Relaxed structures: P-3m1 SiTe2(01-11) on Pnma Sb2S3(100)

3 cells of SiTe2(01-11) on 2 of Sb2S3(100), with [2-1-10] along [010]; the film is strained by +4.8% and −3.9% in the plane and −0.1% along its normal. The learned potential PET-MAD placed the film on the substrate, for up to three pairs of terminations. DFT then relaxed up to 6 Å on each side of the interface, with the rest of the substrate held and the rest of the film rigid, and the same atoms of each slab alone.

The interface (48 S, 32 Sb, 12 Si and 24 Te atoms), relaxed in r2SCAN+rVV10:
116
Lattice="3.8389 0 0 0 22.4402 0 0 0 48" pbc="T T F"
S 0.951 2.081 6.564
S 0.951 13.301 6.564
Sb 2.872 0.428 7.254
S 2.871 4.945 7.305
Sb 2.872 11.648 7.254
S 2.871 16.165 7.305
S 0.956 9.772 8.381
S 0.956 20.992 8.381
Sb 0.952 3.829 8.492
Sb 0.952 15.049 8.492
Sb 2.875 7.598 9.241
Sb 2.875 18.818 9.241
S 2.874 1.307 9.524
S 2.874 12.527 9.524
S 0.954 6.249 10.276
S 0.954 17.469 10.276
Sb 0.949 10.801 10.617
Sb 0.949 22.021 10.617
S 2.873 9.023 11.292
S 2.873 20.243 11.292
S 0.96 3.47 12.294
S 0.96 14.69 12.294
Sb 2.879 5.224 12.947
Sb 2.879 16.444 12.947
S 2.879 0.681 13.219
S 2.879 11.901 13.219
S 0.96 6.979 14.067
S 0.96 18.199 14.067
Sb 0.96 1.948 14.312
Sb 0.96 13.168 14.312
Sb 2.879 9.272 14.968
Sb 2.879 20.492 14.968
S 2.879 4.241 15.212
S 2.879 15.461 15.212
S 0.96 10.539 16.061
S 0.96 21.759 16.061
Sb 0.96 5.996 16.333
Sb 0.96 17.217 16.333
S 2.879 7.751 16.985
S 2.879 18.971 16.985
S 0.96 2.14 18.016
S 0.96 13.361 18.016
Sb 2.879 0.386 18.668
Sb 2.879 11.607 18.668
S 2.879 4.929 18.94
S 2.879 16.149 18.94
S 0.96 9.851 19.789
S 0.96 21.071 19.789
Sb 0.96 3.662 20.034
Sb 0.96 14.882 20.034
Sb 2.879 7.558 20.689
Sb 2.879 18.778 20.689
S 2.879 1.369 20.934
S 2.879 12.589 20.934
S 0.96 6.291 21.783
S 0.96 17.512 21.783
Sb 0.96 10.834 22.054
Sb 0.96 22.054 22.054
S 2.879 9.08 22.707
S 2.879 20.3 22.707
S 0.995 3.391 23.684
S 0.952 14.664 23.766
Sb 2.923 5.192 24.321
Sb 2.877 16.437 24.437
S 2.911 0.611 24.703
S 2.878 11.89 24.714
S 0.997 6.95 25.38
S 0.951 18.145 25.578
Sb 0.992 1.95 25.728
Sb 0.959 13.192 25.795
Sb 2.909 9.409 26.435
Sb 2.902 20.59 26.524
S 2.917 4.182 26.57
S 2.869 15.404 26.675
S 0.99 10.566 27.617
Sb 1.004 6.02 27.656
S 0.987 21.789 27.651
Sb 0.951 17.217 27.845
S 2.924 7.706 28.359
S 2.857 18.9 28.493
Te 3.566 13.767 30.797
Te 1.056 6.313 31.144
Te 1.631 9.995 31.151
Te 0.048 21.162 31.217
Te 3.008 2.504 31.268
Si 1.646 12.437 31.795
Te 1.252 17.413 31.928
Si 2.971 4.907 32.018
Si 1.968 19.784 32.141
Si 1.663 9.805 33.647
Si 2.993 2.254 33.769
Te 1.659 12.206 34.345
Te 2.988 4.63 34.546
Te 1.074 0.803 34.638
Te 3.584 8.373 34.573
Te 2.542 19.759 34.617
Si 0.646 17.734 34.659
Te 2.508 15.874 34.963
Te 3.086 3.165 37.491
Te 1.807 10.645 37.491
Te 0.527 18.125 37.491
Si 1.249 1.362 37.712
Si 3.808 8.842 37.712
Si 2.528 16.322 37.712
Te 1.185 6.52 37.825
Te 3.744 14 37.825
Te 2.465 21.48 37.825
Si 0.647 6.609 40.288
Si 3.206 14.089 40.288
Si 1.926 21.569 40.288
Te 1.336 1.57 40.411
Te 0.056 9.05 40.411
Te 2.615 16.53 40.411
Te 2.563 5.377 41.402
Te 1.284 12.857 41.402
Te 0.004 20.337 41.402

The strained slab of P-3m1 SiTe2(01-11) alone (12 Si and 24 Te atoms), relaxed in r2SCAN+rVV10:
36
Lattice="3.8389 0 0 0 22.4402 0 0 0 24" pbc="T T F"
Te 1.262 6.213 6.749
Te 3.823 13.693 6.748
Te 2.545 21.173 6.749
Te 3.16 2.467 7.074
Te 1.88 9.948 7.072
Te 0.601 17.427 7.073
Si 3.181 4.895 7.748
Si 1.903 12.376 7.746
Si 0.625 19.855 7.747
Si 3.118 2.245 9.56
Si 1.841 9.725 9.558
Si 0.562 17.204 9.559
Te 3.149 4.637 10.288
Te 1.873 12.117 10.287
Te 0.594 19.596 10.287
Te 1.199 0.814 10.463
Te 3.76 8.294 10.462
Te 2.481 15.773 10.462
Te 3.18 3.179 13.397
Te 1.901 10.659 13.397
Te 0.621 18.139 13.397
Si 1.342 1.375 13.618
Si 0.063 8.855 13.618
Si 2.622 16.335 13.618
Te 1.279 6.534 13.731
Te 3.838 14.014 13.731
Te 2.559 21.494 13.731
Si 0.74 6.622 16.194
Si 3.3 14.103 16.194
Si 2.02 21.583 16.194
Te 1.429 1.583 16.317
Te 0.15 9.063 16.317
Te 2.709 16.544 16.317
Te 2.657 5.391 17.308
Te 1.378 12.87 17.308
Te 0.098 20.351 17.308
